Relaxed structures: Bi(0001) on Sc2Si2O7(111) (thortveitite structure)

The metal film is strained to fit the substrate, and the learned potential PET-MAD placed it. DFT then relaxed the substrate's upper half and the film's two nearest planes, with the rest of the film rigid.

The strained film alone (42 Bi atoms), relaxed in r2SCAN+rVV10:
42
Lattice="-0.7554 7.5202 0 -16.0257 0 0 0 0 32.1205" pbc="T T F"
Bi -1.999 0.934 16.498
Bi -13.559 2.01 16.503
Bi -9.084 3.083 16.501
Bi -4.609 4.161 16.49
Bi -16.172 5.239 16.496
Bi -11.688 6.318 16.511
Bi -7.229 7.384 16.508
Bi -8.903 0.552 18.147
Bi -4.434 1.628 18.131
Bi -15.997 2.7 18.13
Bi -11.523 3.77 18.129
Bi -7.045 4.836 18.128
Bi -2.581 5.914 18.133
Bi -14.137 6.99 18.13
Bi -11.61 1.008 20.701
Bi -7.139 2.082 20.701
Bi -2.668 3.156 20.701
Bi -14.223 4.231 20.701
Bi -9.752 5.305 20.701
Bi -5.281 6.379 20.701
Bi -0.811 7.453 20.701
Bi -2.416 0.65 22.313
Bi -13.971 1.724 22.313
Bi -9.5 2.798 22.313
Bi -5.03 3.872 22.313
Bi -0.559 4.947 22.313
Bi -12.114 6.021 22.313
Bi -7.643 7.095 22.313
Bi -9.249 0.291 24.712
Bi -4.778 1.366 24.712
Bi -0.307 2.44 24.712
Bi -11.862 3.514 24.712
Bi -7.391 4.589 24.712
Bi -2.92 5.663 24.712
Bi -14.475 6.737 24.712
Bi -11.61 1.008 26.325
Bi -7.139 2.082 26.325
Bi -2.668 3.156 26.325
Bi -14.223 4.231 26.325
Bi -9.752 5.305 26.325
Bi -5.281 6.379 26.325
Bi -0.811 7.453 26.325

The substrate's slab alone (63 O, 18 Sc and 18 Si atoms), relaxed in r2SCAN+rVV10:
99
Lattice="-0.7554 7.5202 0 -16.0257 0 0 0 0 32.1205" pbc="T T F"
O -14.952 7.024 5.5
O -9.61 7.024 5.5
O -4.269 7.024 5.5
O -15.794 3.63 5.749
O -10.452 3.63 5.749
O -5.11 3.63 5.749
Sc -14.355 4.913 6.073
Sc -9.013 4.913 6.073
Sc -3.671 4.913 6.073
O -11.78 1.321 6.229
O -6.438 1.321 6.229
O -1.097 1.321 6.229
Si -13.056 0.265 6.412
Si -7.715 0.265 6.412
Si -2.373 0.265 6.412
O -13 3.629 6.473
O -7.659 3.629 6.473
O -2.317 3.629 6.473
Si -11.568 2.968 6.692
Si -6.226 2.968 6.692
Si -0.884 2.968 6.692
O -12.909 6.455 6.745
O -7.567 6.455 6.745
O -2.225 6.455 6.745
Sc -16.433 7.149 7.118
Sc -11.091 7.149 7.118
Sc -5.749 7.149 7.118
O -14.065 0.955 7.489
O -8.723 0.955 7.489
O -3.381 0.955 7.489
O -15.334 5.547 7.778
O -9.992 5.547 7.778
O -4.65 5.547 7.778
O -11.082 2.961 8.274
O -5.74 2.961 8.274
O -0.398 2.961 8.274
O -10.831 0.275 9.023
O -5.489 0.275 9.023
O -0.147 0.275 9.023
Sc -14.777 1.953 9.075
Sc -9.435 1.953 9.075
Sc -4.093 1.953 9.075
O -13.82 3.898 9.331
O -8.478 3.898 9.331
O -3.136 3.898 9.331
Si -14.712 5.262 9.255
Si -9.371 5.262 9.255
Si -4.029 5.262 9.255
O -13.766 6.495 9.672
O -8.425 6.495 9.672
O -3.083 6.495 9.672
Si -12.045 0.183 10.085
Si -6.703 0.183 10.085
Si -1.361 0.183 10.085
O -12.931 1.541 10.067
O -7.589 1.541 10.067
O -2.248 1.541 10.067
Sc -12.012 3.432 10.147
Sc -6.67 3.432 10.147
Sc -1.328 3.432 10.147
O -16 5.114 10.26
O -10.658 5.114 10.26
O -5.316 5.114 10.26
O -15.684 2.437 11.008
O -10.342 2.437 11.008
O -5 2.437 11.008
O -12.178 7.367 11.549
O -6.836 7.368 11.549
O -1.494 7.368 11.549
O -12.707 4.392 11.809
O -7.365 4.392 11.809
O -2.023 4.392 11.809
Sc -16.458 5.73 12.193
Sc -11.116 5.73 12.193
Sc -5.774 5.73 12.193
O -14.622 6.417 12.511
O -9.28 6.417 12.511
O -3.938 6.417 12.511
Si -15.263 2.411 12.614
Si -9.921 2.411 12.614
Si -4.579 2.411 12.614
O -13.877 1.682 12.892
O -8.535 1.682 12.892
O -3.193 1.682 12.892
Si -13.723 5.09 12.871
Si -8.382 5.09 12.871
Si -3.04 5.09 12.871
O -15.01 4.05 13.07
O -9.668 4.05 13.07
O -4.326 4.05 13.07
Sc -12.464 0.452 13.236
Sc -7.122 0.452 13.236
Sc -1.78 0.452 13.236
O -11.093 1.812 13.529
O -5.751 1.812 13.53
O -0.409 1.812 13.53
O -12.601 5.862 13.799
O -7.259 5.862 13.799
O -1.917 5.862 13.799

The strained film alone (42 Bi atoms), relaxed in r2SCAN+rVV10:
42
Lattice="-0.7554 7.5202 0 -16.0257 0 0 0 0 32.1205" pbc="T T F"
Bi -6.261 0.091 15.797
Bi -1.79 1.165 15.797
Bi -13.345 2.239 15.797
Bi -8.874 3.314 15.797
Bi -4.404 4.388 15.797
Bi -15.958 5.462 15.797
Bi -11.488 6.537 15.797
Bi -8.698 0.775 17.43
Bi -4.227 1.849 17.43
Bi -15.782 2.923 17.43
Bi -11.311 3.998 17.43
Bi -6.84 5.072 17.43
Bi -2.37 6.146 17.43
Bi -13.925 7.22 17.43
Bi -15.942 0.105 20.063
Bi -11.471 1.18 20.063
Bi -7 2.254 20.063
Bi -2.529 3.328 20.063
Bi -14.084 4.402 20.063
Bi -9.613 5.477 20.063
Bi -5.142 6.551 20.063
Bi -2.278 0.821 21.676
Bi -13.832 1.896 21.676
Bi -9.362 2.97 21.676
Bi -4.891 4.044 21.676
Bi -16.446 5.119 21.676
Bi -11.975 6.193 21.676
Bi -7.504 7.267 21.676
Bi -9.11 0.463 24.074
Bi -4.639 1.538 24.074
Bi -16.194 2.612 24.074
Bi -11.723 3.686 24.074
Bi -7.252 4.761 24.074
Bi -2.781 5.835 24.074
Bi -14.336 6.909 24.074
Bi -15.942 0.105 25.687
Bi -11.471 1.18 25.687
Bi -7 2.254 25.687
Bi -2.529 3.328 25.687
Bi -14.084 4.402 25.687
Bi -9.613 5.477 25.687
Bi -5.142 6.551 25.687
